Relaxed structures: Ti3Ru on amorphous ZrO2

The learned potential PET-MAD made the oxide and the electrode by melting and quenching. DFT then relaxed the atoms toward forces of 0.1 eV/Å.

A periodic stack of oxide and electrode (O84Ru18Ti55Zr42), relaxed in r2SCAN:
199
Lattice="10.5 0 0 0 10.5 0 0 0 25.1753" pbc="T T T"
Zr 1.134 6.016 0.247
Zr 3.242 9.532 0.169
Zr 3.771 2.762 0.3
Zr 10.443 9.623 0.538
Zr 10.342 2.624 0.641
Zr 7.351 0.826 0.8
O 4.461 8.018 0.958
O 5.668 2.376 1.063
O 8.383 2.706 1.286
O 0.723 4.292 1.357
O 0.391 0.92 1.545
Zr 6.995 4.216 1.611
O 10.469 7.597 1.59
O 3.546 0.781 1.654
O 8.056 5.875 1.748
O 1.868 9.321 1.692
O 5.26 5.583 1.786
O 8.521 9.85 1.753
Zr 8.349 7.806 2.087
O 2.39 6.277 2.157
O 3.421 3.334 2.301
Zr 4.492 7.188 2.736
O 6.456 0.645 2.799
Zr 1.897 0.624 2.953
Zr 4.885 1.956 3.108
Zr 1.896 4.391 3.245
Zr 1.17 7.635 3.305
O 6.368 7.842 3.256
O 6.216 3.576 3.406
O 0.986 2.506 3.652
O 0.403 5.697 3.729
O 9.212 7.804 3.927
O 1.05 9.637 4.001
O 3.159 7.798 4.147
O 9.224 0.612 4.296
O 3.375 1.056 4.329
O 8.906 3.854 4.492
Zr 7.175 0.453 4.71
O 2.837 5.148 4.917
O 7.239 5.803 4.906
Zr 9.3 5.834 4.963
O 5.646 1.812 5.118
Zr 10.003 2.306 5.179
O 5.545 9.656 5.223
Zr 6.847 3.704 5.444
Zr 6.66 7.702 5.402
Zr 10.034 9.427 5.393
O 0.709 7.582 5.563
O 7.952 9.326 5.701
O 7.97 1.973 6.056
Zr 4.26 0.368 6.186
O 1.031 3.289 6.236
Zr 2.783 7.239 6.209
O 5.05 4.306 6.257
O 0.324 0.623 6.497
O 4.989 7.162 6.47
Zr 2.986 4.127 6.734
O 3.009 9.301 6.736
O 3.297 2.071 7.161
O 1.542 5.808 7.267
Ti 10.326 7.204 7.46
Ti 1.356 1.851 7.728
Ti 0.116 4.383 7.687
Ti 5.582 5.427 7.702
Ti 8.041 9.203 7.669
Ru 8.162 4.906 7.839
Ti 7.949 1.586 7.997
Ti 5.352 8.324 8.117
Ti 10.185 10.329 8.282
Ti 2.165 9.113 8.535
Ru 5.902 0.469 8.838
Ru 7.684 7.238 8.867
Ti 4.057 2.185 9.036
Ti 1.726 6.318 9.211
Ru 9.843 2.575 9.289
Ti 6.887 3.529 9.567
Ru 4.141 4.67 9.564
Ru 3.873 7.476 9.671
Ti 1.645 3.771 10.019
Ti 9.381 5.312 10.067
Ti 10.04 8.094 10.067
Ti 1.443 0.773 10.25
Ti 6.97 9.32 10.318
Ti 4.042 9.983 10.344
Ti 6.115 6.353 10.492
Ru 7.757 1.472 11.011
Ti 9.534 10.43 11.232
Ti 5.54 1.229 11.656
Ti 3.055 2.157 11.743
Ti 10.02 2.765 11.745
Ru 7.616 4.453 11.702
Ti 1.888 8.654 11.711
Ru 0.462 6.204 11.755
Ti 5.108 4.024 11.876
Ti 3.345 6.162 11.915
Ru 8.111 7.457 11.858
Ru 5.061 8.435 12.036
Ti 1.578 4.131 12.962
Ti 1.096 0.702 13.132
Ti 7.154 9.658 13.091
Ti 5.895 6.466 13.331
Ti 9.904 8.675 13.344
Ti 7.299 2.617 13.448
Ti 9.091 5.498 13.41
Ti 3.853 10.158 13.36
Ru 8.945 0.885 13.7
Ti 4.533 2.317 13.932
Ti 1.155 6.614 13.969
Ti 3.803 4.861 14.483
Ti 10.072 3.002 14.554
Ti 3.454 7.55 14.625
Ru 6.696 4.63 14.805
Ru 1.638 9.113 14.867
Ti 7.874 7.387 14.984
Ru 5.63 8.543 15.116
Ti 6.069 0.522 15.223
Ti 2.273 2.311 15.245
Ti 0.18 0.344 15.731
Ru 3.559 0.235 15.817
Ru 0.806 4.77 15.795
Ru 8.306 9.738 15.766
Ti 10.297 7.874 16.231
Ti 8.13 2.181 16.323
Ti 5.452 3.075 16.387
Ti 8.672 5.028 16.473
Ti 5.514 6.146 16.478
Ti 0.251 2.772 17.22
Ti 2.972 4.309 17.252
Ti 4.352 8.88 17.37
Ti 7.081 8.528 17.465
Ti 3.283 1.575 17.821
Ti 6.354 0.756 17.943
Ti 9.083 0.258 17.968
O 6.733 2.841 17.96
O 0.553 7.614 18.053
Zr 1.433 9.606 18.071
O 4.987 5.119 18.278
O 8.679 5.082 18.494
Zr 0.212 5.75 18.698
O 5.656 9.482 18.759
O 2.167 5.118 18.94
Zr 6.921 6.123 19.111
O 3.157 8.423 19.054
O 4.759 1.297 19.215
O 0.048 3.209 19.16
O 7.873 7.905 19.172
O 10.213 9.899 19.34
O 2.123 1.033 19.418
Zr 8.447 3.051 19.4
Zr 3.742 6.48 19.437
O 7.835 0.963 19.491
Zr 5.177 3.255 19.566
Zr 1.919 3.104 19.972
Zr 3.689 10.239 20.164
O 6.851 4.381 20.292
Zr 7.231 9.572 20.281
O 5.487 6.957 20.391
O 3.759 4.202 20.696
O 0.058 5.46 20.729
Zr 10.462 9.743 21.286
O 5.917 2.404 21.409
O 1.985 9.338 21.352
O 8.905 3.088 21.493
O 3.125 6.692 21.528
O 5.447 9.84 21.488
O 3.488 1.099 21.764
O 7.425 8.081 21.828
O 8.529 10.403 21.787
O 0.33 1.007 22.131
O 1.688 3.322 22.105
Zr 5.466 7.737 22.312
Zr 10.161 4.699 22.53
O 10.344 8.084 22.465
Zr 6.628 4.04 22.587
Zr 3.213 4.709 22.635
O 8.164 5.379 22.596
O 5.146 5.604 22.804
Zr 1.974 7.811 22.766
Zr 5.349 1.08 22.935
Zr 8.91 1.571 22.896
Zr 2.046 1.389 23.146
O 1.499 5.712 23.25
O 4.389 3.072 23.45
Zr 8.512 7.317 23.458
O 3.889 8.483 23.46
O 7.113 2.278 23.583
O 9.991 3.108 23.88
O 6.47 7.366 24.096
O 1.434 10.137 24.245
O 3.788 0.802 24.313
O 9.881 5.937 24.325
O 6.293 0.042 24.517
O 9.235 0.739 24.783
O 6.442 4.625 24.824
O 1.908 7.763 24.836
O 1.851 2.438 24.887
O 3.337 4.991 24.86
Zr 5.109 6.116 25
O 8.907 8.396 25.023

A periodic stack of oxide and electrode (O84Ru18Ti55Zr42), relaxed in r2SCAN:
199
Lattice="10.5 0 0 0 10.5 0 0 0 25.4267" pbc="T T T"
Zr 7.125 5.786 0.02
Zr 2.198 3.616 0.384
O 3.275 1.815 0.705
Zr 9.554 9.097 0.721
Zr 9.535 3.641 0.952
O 3.44 7.006 1.002
O 0.88 10.12 1.106
O 0.586 5.029 1.184
O 0.599 7.544 1.264
O 8.461 0.286 1.413
O 0.678 2.477 1.385
O 6.054 1.445 1.468
O 5.968 5.473 1.733
O 8.524 5.506 1.72
Zr 2.466 8.708 1.692
O 3.998 10.094 1.95
O 3.465 3.99 2.078
O 8.171 3.061 2.258
Zr 4.388 2.095 2.514
Zr 0.899 0.897 2.631
Zr 4.043 5.876 2.596
O 9.019 8.155 2.631
Zr 10.25 6.323 2.831
Zr 7.557 1.254 3.081
Zr 7.213 4.767 3.268
O 2.624 1.517 3.393
O 3.72 7.853 3.444
O 1.58 9.328 3.526
O 6.862 9.774 3.475
O 9.684 1.19 3.571
O 6.063 3.022 3.563
O 1.919 5.937 3.724
O 9.374 4.844 4.005
Zr 4.887 9.52 3.992
O 5.199 5.431 4.124
O 4.832 1.03 4.373
Zr 8.191 8.422 4.478
O 7.547 6.419 4.654
O 10.378 7.287 4.652
O 1.107 2.758 4.929
Zr 1.979 7.769 4.883
O 7.633 1.597 5.156
Zr 2.174 4.411 5.436
O 5.987 8.431 5.447
Zr 2.798 1.224 5.509
O 8.948 10.015 5.511
Zr 9.835 1.816 5.554
O 3.505 9.568 5.714
Zr 5.836 2.516 5.795
O 3.763 3.102 5.777
O 3.445 6.434 5.92
Zr 5.692 6.384 5.888
Zr 9.263 5.625 6.017
O 6.482 4.447 6.226
O 1.044 0.393 6.298
O 9.13 3.534 6.325
O 0.731 5.333 6.517
O 8.798 7.686 6.533
O 1.326 8.111 6.846
Ti 7.54 0.341 6.876
Zr 10.154 9.365 7.092
Ti 5.152 9.351 7.248
O 9.415 1.048 7.55
Ti 2.53 9.617 7.636
Ti 3.499 6.289 7.846
Ti 3.406 2.952 7.923
Ti 0.947 1.469 8.124
Ti 8.985 3.077 8.2
Ti 6.427 4.429 8.205
Ti 1.044 4.376 8.278
Ti 8.007 7.714 8.28
Ti 6.021 1.449 8.635
Ru 5.786 6.888 8.719
Ti 1.034 7.273 8.85
Ru 8.53 5.348 9.236
Ru 3.721 0.829 9.33
Ti 8.698 0.338 9.37
Ru 3.428 8.358 9.389
Ti 6.192 9.335 9.876
Ru 9.669 8.357 10.046
Ti 1.039 10.138 10.168
Ti 2.665 5.377 10.254
Ti 2.024 2.533 10.386
Ti 4.772 3.145 10.437
Ti 10.445 5.333 10.741
Ru 10.136 1.672 10.828
Ti 8.013 3.063 10.776
Ru 6.199 5.057 10.861
Ti 4.739 7.146 11.117
Ti 7.725 7.076 11.233
Ti 3.66 9.912 11.473
Ti 1.576 7.797 11.566
Ti 6.231 0.801 11.903
Ti 8.836 9.835 12.073
Ti 0.499 3.088 12.627
Ti 3.629 1.943 12.724
Ti 6.224 3.427 12.747
Ti 3.552 4.69 12.685
Ru 5.996 8.787 12.662
Ru 9.957 7.506 12.761
Ti 8.711 4.921 12.959
Ti 1.328 0.084 13.073
Ti 8.505 1.946 13.496
Ti 1.008 5.659 13.526
Ti 5.919 6.061 13.504
Ti 3.589 7.672 13.465
Ti 7.939 7.679 14.13
Ti 4.157 10.236 14.36
Ti 7.171 10.237 14.517
Ru 5.922 1.699 14.628
Ru 9.593 9.565 14.614
Ti 1.237 8.164 14.685
Ti 2.244 3.172 14.882
Ru 10.275 3.626 14.928
Ti 4.903 3.806 15.006
Ru 3.553 5.971 15.039
Ru 7.565 4.162 15.124
Ru 5.723 8.148 15.436
Ti 0.069 1.205 15.568
Ti 9.554 6.352 15.573
Ru 2.261 0.183 15.935
Ru 8.279 1.55 16.258
Ti 6.379 5.959 16.291
Ti 1.241 5.532 16.538
Ti 3.605 8.062 16.63
Ti 5.276 10.452 16.917
Ru 3.993 2.122 16.963
Ti 0.715 9.21 17.034
Ti 8.423 9.179 16.999
Ti 6.365 2.771 17.195
Ti 9.341 3.577 17.247
Ti 3.745 4.82 17.21
Ti 1.596 2.602 17.548
O 0.697 4.379 18.14
O 4.306 9.24 18.14
Ti 9.976 1.075 18.509
O 1.724 8.251 18.751
O 8.21 8.647 18.788
Zr 2.578 10.294 18.915
Zr 6.17 8.215 18.985
O 6.325 3.057 19.068
O 3.826 4.725 19.173
O 9.159 3.087 19.319
O 1.296 1.731 19.407
Zr 2.87 6.586 19.448
Zr 4.368 2.822 19.631
Zr 10.218 8.804 19.628
O 10.059 6.532 19.931
Zr 0.061 4.548 20.054
O 5.86 9.784 20.148
O 9.426 0.247 20.222
O 4.584 7.271 20.189
O 3.641 0.913 20.396
O 7.19 6.92 20.43
Zr 7.491 3.14 20.69
O 1.848 5.407 20.748
O 1.602 9.863 20.896
Zr 1.843 1.487 21.431
O 8.801 4.6 21.433
O 5.783 2.008 21.455
O 6.11 4.48 21.523
O 3.243 3.141 21.645
Zr 8.892 6.723 21.609
O 0.624 3.292 21.729
Zr 5.665 6.514 21.743
Zr 5.174 0.044 21.757
O 9.587 8.611 21.796
Zr 9.049 0.108 22.184
O 8.462 2.118 22.212
O 7.056 10.117 22.531
Zr 2.122 4.705 22.686
O 2.453 7.615 22.698
O 0.44 0.645 22.83
O 0.058 5.761 22.847
O 5.14 8.345 22.812
O 4.152 5.583 22.858
O 3.278 0.278 23.034
O 7.375 6.748 23.017
Zr 5.094 3.408 23.095
Zr 1.632 9.306 23.076
Zr 9.573 3.601 23.204
Zr 6.953 8.591 24.006
O 5.505 1.579 24.098
O 3.339 3.525 24.151
O 0.763 3.571 24.304
Zr 3.745 7.178 24.308
O 0.255 8.387 24.348
O 6.356 4.265 24.386
O 8.572 10.048 24.436
O 2.153 5.764 24.599
O 9.052 4.998 24.748
O 8.741 2.467 24.861
Zr 0.217 6.387 24.858
O 5.688 7.122 24.981
O 2.947 9.09 24.95
Zr 4.154 0.33 25.101
O 5.944 9.851 25.219
Zr 7.312 1.04 25.255
O 8.348 7.585 25.337

A periodic stack of oxide and electrode (O84Ru18Ti55Zr42), relaxed in r2SCAN:
199
Lattice="10.5 0 0 0 10.5 0 0 0 25.1844" pbc="T T T"
O 2.754 1.942 0.05
Zr 7.577 9.272 0.037
Zr 3.871 3.857 0.111
O 5.664 5.031 0.059
O 9.143 3.196 0.238
Zr 7.316 1.906 0.293
O 5.244 2.19 0.299
O 1.634 8.049 0.395
O 9.636 8.518 0.512
O 0.72 0.598 1.01
O 2.79 5.62 1.033
O 6.007 0 1.116
O 8.513 0.386 1.149
O 8.04 5.567 1.336
Zr 6.125 6.55 1.318
O 3.268 10.14 1.465
O 0.088 5.676 1.61
O 4.722 7.976 1.608
O 1.043 3.148 1.736
O 7.407 8.161 1.851
Zr 2.769 8.022 2.031
O 7.229 2.96 2.06
Zr 9.317 7.258 2.068
Zr 2.425 1.547 2.241
O 3.787 3.364 2.152
Zr 9.125 3.94 2.469
Zr 9.858 0.201 2.64
Zr 1.934 4.802 2.891
Zr 5.284 9.699 2.9
Zr 5.553 2.519 3.138
O 5.776 5.917 3.139
O 10.314 8.748 3.064
O 9.585 2.102 3.35
O 1.783 6.878 3.322
O 4.088 0.956 3.451
O 1.244 0.608 3.651
O 6.554 0.726 3.698
O 3.532 8.841 3.849
O 8.095 4.605 4.028
O 2.246 2.849 4.104
O 0.155 4.37 4.062
O 8.762 6.985 4.247
O 6.401 8.657 4.266
O 3.054 5.245 4.565
Zr 6.614 6.673 4.706
O 9.121 10.38 4.693
O 5.345 3.42 4.761
Zr 0.467 2.26 4.94
Zr 9.888 8.494 5.174
Zr 2.963 10.446 5.191
Zr 2.599 7.157 5.401
O 1.401 8.966 5.431
Zr 7.146 10.373 5.435
Zr 9.376 5.131 5.561
Zr 3.558 3.652 5.758
O 4.79 7.052 5.922
O 0.419 6.535 5.957
O 5.006 10.154 5.961
O 1.276 0.844 6.311
O 9.282 3.072 6.251
O 7.347 5.612 6.386
O 8.05 8.687 6.382
O 6.753 1.542 6.558
O 1.389 3.381 6.631
O 5.208 4.101 7.195
Ti 4.485 8.704 7.243
Zr 7.22 3.433 7.322
Ti 1.371 9.532 7.424
Ti 5.053 0.993 7.501
Ti 4.572 5.903 7.519
Ti 2.233 1.827 7.804
Ti 0.224 7.042 7.915
Ti 1.873 4.774 7.97
Ti 9.053 9.046 8.036
Ti 10.114 2.82 8.073
Ti 7.508 6.684 8.088
Ru 2.556 7.559 8.601
Ti 4.403 3.328 8.787
Ti 3.406 10.211 9.387
Ru 8.783 0.242 9.542
Ti 9.291 5.035 9.514
Ru 5.436 7.295 9.477
Ti 6.492 9.529 9.454
Ru 0.866 1.063 9.892
Ru 1.242 3.758 10.045
Ti 3.503 5.519 10.035
Ti 6.529 1.894 10.146
Ti 0.56 9.161 10.095
Ru 9.081 2.694 10.382
Ti 6.598 5.116 10.356
Ti 8.579 7.657 10.381
Ti 0.893 6.388 10.708
Ti 3.121 2.001 10.907
Ti 3.365 7.986 11.073
Ru 5.081 3.404 11.453
Ti 4.909 10.261 11.642
Ti 7.697 10.409 11.794
Ti 6.478 7.963 12.022
Ti 0.636 2.557 12.17
Ti 2.793 4.468 12.208
Ru 4.806 6.271 12.261
Ti 2.214 10.179 12.288
Ru 10.22 8.002 12.372
Ru 10.231 4.795 12.49
Ti 8.063 2.873 12.604
Ti 10.022 0.239 12.7
Ti 8.06 5.896 12.707
Ti 5.542 1.581 13.317
Ti 1.932 6.672 13.287
Ti 5.673 4.442 13.646
Ti 4.052 8.296 13.69
Ru 3.344 2.892 13.933
Ti 8.521 8.643 14.122
Ru 6.145 9.581 14.209
Ru 3.569 0.087 14.429
Ti 1.017 8.918 14.51
Ti 1.456 1.327 14.603
Ti 7.933 0.754 14.655
Ru 9.782 2.56 14.737
Ti 1.196 4.202 14.712
Ti 10.051 6.39 14.698
Ru 3.707 5.613 14.86
Ti 6.48 6.914 14.93
Ti 8.144 4.289 15.254
Ru 6.23 2.781 15.525
Ru 10.14 0.025 16.079
Ti 1.934 6.631 16.124
Ti 4.424 8.194 16.239
Ti 3.217 3.085 16.349
Ti 5.155 0.647 16.373
Ru 8.318 6.413 16.574
Ti 5.281 4.906 16.72
Ti 2.274 9.992 16.721
Ti 7.169 9.31 16.877
Ti 9.837 8.317 16.956
Ti 7.999 2.03 17.093
Ti 0.352 2.122 17.127
Ti 10.314 4.892 17.143
O 1.472 5.954 17.979
O 3.868 3.986 18.084
Ti 6.15 7.049 18.086
O 4.977 0.843 18.296
O 2.443 10.088 18.627
O 7.409 2.589 18.796
Zr 3.494 6.011 18.825
O 6.67 9.138 18.806
Zr 4.448 9.335 18.805
Zr 7.772 4.642 18.922
O 10.376 8.362 18.88
Zr 5.295 2.725 18.976
O 0.498 1.817 19.084
O 9.855 4.567 19.222
Zr 0.559 10.238 19.394
Zr 0.436 6.435 19.733
O 4.878 7.397 19.657
Zr 8.335 8.397 19.724
O 7.221 6.482 19.776
O 2.164 7.378 20.359
Zr 0.177 3.144 20.577
O 9.24 10.133 20.566
O 4.282 2.134 20.731
O 6.3 3.973 20.664
O 3.954 5.229 20.803
O 9.501 7.093 20.997
O 1.042 4.951 21.076
O 4.05 9.751 21.057
O 1.478 10.109 21.217
Zr 5.785 6.242 21.25
O 6.807 0.876 21.534
O 9.253 2.496 21.68
O 7.239 8.394 21.659
Zr 2.942 0.87 21.838
O 1.788 2.588 21.778
Zr 5.837 2.616 22.155
Zr 2.701 4.502 22.221
Zr 2.638 8.156 22.151
Zr 8.736 0.639 22.285
O 4.657 7.622 22.296
Zr 5.703 9.572 22.29
O 7.379 5.754 22.569
Zr 8.903 7.354 22.885
O 4.645 0.955 23.028
O 4.301 3.679 23.213
O 2.589 6.274 23.222
O 0.657 7.858 23.223
O 9.092 9.331 23.444
O 2.586 9.899 23.58
O 0.001 0.981 23.68
O 7.116 3.17 23.723
O 7.398 0.514 23.959
O 9.704 5.764 24.011
O 1.68 4.118 24.247
O 5.516 9.243 24.228
Zr 7.79 4.971 24.421
Zr 0.518 9.57 24.458
O 7.444 7.281 24.561
Zr 1.149 6.191 24.749
Zr 4.335 0.305 25.011
Zr 0.6 2.453 25.004

A periodic stack of oxide and electrode (O84Ru18Ti55Zr42), relaxed in r2SCAN:
199
Lattice="10.5 0 0 0 10.5 0 0 0 25.3474" pbc="T T T"
Zr 7.203 8.682 0.038
Zr 7.628 5.427 0.1
O 8.927 2.621 0.187
Zr 3.612 9.508 0.225
O 8.121 10.495 0.19
Zr 7.03 1.831 0.285
Zr 4.103 5.952 0.393
O 2.08 5.994 0.529
O 8.193 7.204 1.13
O 0.604 3.568 1.234
O 10.352 8.805 1.207
O 5.455 1.411 1.493
O 3.696 7.8 1.492
O 2.773 0.183 1.621
O 10.492 0.955 1.605
O 3.494 4.171 1.625
O 8.08 4.412 1.949
O 6.055 9.007 1.86
O 5.583 5.932 1.955
O 0.177 6.387 1.965
O 7.789 1.643 2.335
Zr 9.486 2.711 2.332
Zr 1.576 4.932 2.288
Zr 4.1 2.398 2.584
Zr 9.426 7.795 2.839
Zr 1.325 0.374 3.002
Zr 4.994 7.644 3.041
Zr 6.496 0.174 3.076
Zr 6.691 4.843 3.387
O 8.226 9.446 3.385
O 2.258 2.181 3.511
O 4.613 0.559 3.744
O 5.422 3.294 3.728
O 10.44 4.111 3.726
O 0.212 9.3 3.817
O 7.992 6.533 3.978
O 10.297 1.555 4.194
O 2.47 4.798 4.285
O 5.513 6.18 4.52
O 3.404 7.813 4.469
O 5.841 8.903 4.526
O 10.447 6.914 4.578
O 7.287 0.981 4.908
O 7.788 3.945 4.946
Zr 9.091 10.48 4.921
O 2.249 10.209 5.006
Zr 1.271 3.165 5.101
Zr 1.472 8.134 5.138
Zr 9.326 5.337 5.223
Zr 4.288 9.945 5.49
Zr 3.745 5.678 5.729
Zr 6.764 7.489 5.901
Zr 6.461 2.603 6.039
O 4.833 1.303 6.207
O 8.197 9.035 6.233
O 5.012 4.12 6.437
O 0.273 4.468 6.38
O 2.001 6.62 6.594
O 8.235 6.204 6.723
O 1.056 1.9 6.784
O 5.042 6.928 6.863
Ti 1.507 10.434 6.895
Ti 9.68 9.023 7.625
Ti 9.783 1.53 7.712
Ti 6.969 9.918 7.706
Ti 1.548 5.037 7.783
Ti 4.653 1.19 8.1
Ti 4.245 4.107 8.201
Ti 1.904 7.851 8.188
Ru 3.363 9.678 8.507
Ru 7.117 1.708 8.62
Ti 8.363 6.365 8.626
Ti 4.976 7.559 8.624
Ti 2.009 2.129 8.681
Ti 0.791 10.183 9.483
Ru 7.19 8.181 9.625
Ti 7.656 3.825 9.754
Ru 10.446 7.611 9.849
Ti 8.596 10.454 9.796
Ru 9.939 2.39 9.851
Ti 0.116 5.037 10.19
Ru 5.848 5.401 10.275
Ti 5.632 10.204 10.326
Ti 4.723 2.735 10.507
Ti 3.232 5.661 10.498
Ru 2.034 3.423 10.822
Ru 3.197 0.529 10.903
Ti 2.352 8.475 10.991
Ti 8.342 6.329 11.538
Ti 0.436 1.13 11.697
Ti 9.675 9.006 11.77
Ti 7.914 1.413 11.864
Ru 9.478 4.011 12.051
Ti 5.605 6.991 12.208
Ru 6.961 9.324 12.248
Ti 6.791 4.108 12.375
Ru 5.523 1.553 12.578
Ru 4.275 4.364 12.649
Ti 0.376 6.981 12.787
Ti 1.813 4.769 12.896
Ru 3.162 7.16 12.946
Ti 4.304 9.607 12.864
Ti 2.981 1.977 12.965
Ti 1.478 9.63 13.303
Ti 0.191 2.783 13.929
Ti 7.976 7.819 14.117
Ti 9.36 10.446 14.144
Ti 9.223 5.289 14.214
Ti 6.634 0.199 14.391
Ti 8.033 2.556 14.373
Ru 6.661 5.423 14.424
Ru 5.44 8.17 14.729
Ti 5.354 2.951 14.772
Ti 4.099 5.759 14.865
Ru 0.045 8.285 14.99
Ti 2.553 3.481 15.166
Ti 1.492 0.844 15.378
Ti 2.953 8.348 15.352
Ti 4.185 0.315 15.484
Ti 1.216 5.9 15.492
Ru 9.108 1.277 16.222
Ti 7.744 9.353 16.442
Ti 8.122 4.272 16.56
Ti 6.372 6.678 16.645
Ti 0.399 3.316 16.662
Ru 5.075 4.127 16.772
Ti 9.319 6.982 16.939
Ti 10.375 9.859 16.965
Ti 6.566 1.831 17.065
Ti 3.482 2.045 17.25
Ti 2.889 4.807 17.524
Ti 5.31 9.2 17.583
Ti 2.627 9.828 17.806
O 7.719 5.79 17.958
Ti 9.052 2.417 18.448
O 5.555 7.349 18.375
O 0.553 2.883 18.668
O 0.713 9.993 18.776
O 9.962 6.752 18.899
O 2.868 1.2 18.968
O 7.136 1.944 19.041
Zr 6.918 4.133 19.232
Zr 0.266 4.867 19.265
Zr 7.67 10.436 19.313
O 5.727 9.792 19.402
O 2.408 5.2 19.537
O 4.949 4.758 19.559
Zr 7.482 7.238 19.606
Zr 4.085 6.694 19.738
O 2.596 8.378 19.669
Zr 0.414 8.292 19.845
O 8.986 3.953 19.946
Zr 0.97 1.263 19.984
Zr 3.764 3.083 20.08
O 8.876 8.954 20.157
Zr 3.894 10.196 20.198
O 9.417 1.23 20.252
O 5.817 6.988 20.905
O 1.879 2.745 21.101
O 4.499 1.408 21.273
O 0.289 5.356 21.304
O 2.017 0.15 21.449
O 7.209 0.061 21.514
O 6.957 3.438 21.468
O 8.442 7.003 21.553
O 3.345 6.841 21.743
Zr 8.589 5.025 21.805
O 0.399 8.568 21.799
O 3.958 4.053 21.854
Zr 8.343 1.754 22.019
O 4.425 9.11 21.959
Zr 2.113 5.245 22.251
Zr 8.701 8.96 22.33
O 9.423 3.304 22.829
Zr 2.315 8.618 22.781
Zr 5.318 7.174 22.93
Zr 5.385 0.227 22.965
Zr 2.517 1.8 22.992
O 9.377 0.303 23.075
Zr 5.597 3.706 23.152
O 7.115 5.315 23.282
O 6.789 8.711 23.253
O 6.852 1.751 23.521
O 1.408 6.728 23.457
O 1.829 3.778 23.623
O 3.252 10.437 23.698
O 4.367 2.139 23.782
O 4.435 5.36 23.832
O 3.808 7.862 24.213
O 0.918 1.48 24.288
O 9.243 8.401 24.259
Zr 0.05 3.432 24.573
O 1.429 9.046 24.661
O 9.612 5.409 24.757
O 5.481 10.1 24.92
O 6.102 6.909 24.989
Zr 10.201 10.371 25.117
O 6.303 3.779 25.23
Zr 0.344 7.145 25.289
